Relaxed surfaces of AgSO4 (C2/c)

Miller indices refer to the conventional cell with roughly a = 8.1 Å, b = 5.3 Å, c = 8.1 Å, beta = 96.0°. A slab's termination, or an adsorbate's site, needn't be the most stable one. Unless it was free, the lattice is the bulk crystal's, which may come from another functional.

A (110) slab (8 Ag, 32 O and 8 S atoms), relaxed in r2SCAN with the first 17 atoms held:
48
Lattice="8.0356 0 0 0.8838 9.5523 0 0 0 23.1862" pbc="T T F"
O 3.124 2.381 6.93
Ag 3.918 4.615 6.895
O 3.442 6.764 6.855
O 0.697 1.996 7.115
O 6.023 3.694 7.217
O 1.022 6.747 7.221
O 6.526 8.428 7.212
O 2.324 8.732 7.629
S 1.912 2.57 7.716
O 1.767 4.11 7.733
S 2.36 7.262 7.708
Ag 7.801 0.392 8.261
Ag 8.158 5.241 8.291
O 6.083 1.669 8.641
S 6.031 3.141 8.57
S 6.473 7.927 8.553
O 6.475 6.408 8.654
O 2.015 2.062 9.1
O 2.48 6.769 9.105
O 5.199 8.297 9.248
O 4.789 3.565 9.292
O 7.242 3.685 9.3
O 7.645 8.42 9.359
Ag 3.785 1.96 10.345
Ag 4.243 6.745 10.349
O 0.384 0.289 11.341
O 2.83 0.409 11.449
O 0.788 5.019 11.395
O 3.242 5.14 11.404
O 5.553 1.931 11.586
O 6.01 6.647 11.598
O 1.946 7.037 12.05
S 1.558 0.779 12.146
O 1.556 2.299 12.051
S 1.999 5.565 12.124
Ag 7.908 3.465 12.41
Ag 8.264 8.314 12.435
S 5.669 1.444 12.985
O 6.262 4.595 12.96
S 6.118 6.136 12.979
O 6.589 9.526 13.07
O 1.504 0.274 13.485
O 7.004 1.96 13.477
O 2.007 5.015 13.479
O 7.333 6.708 13.581
O 4.581 1.942 13.831
Ag 4.114 4.094 13.802
O 4.907 6.321 13.768
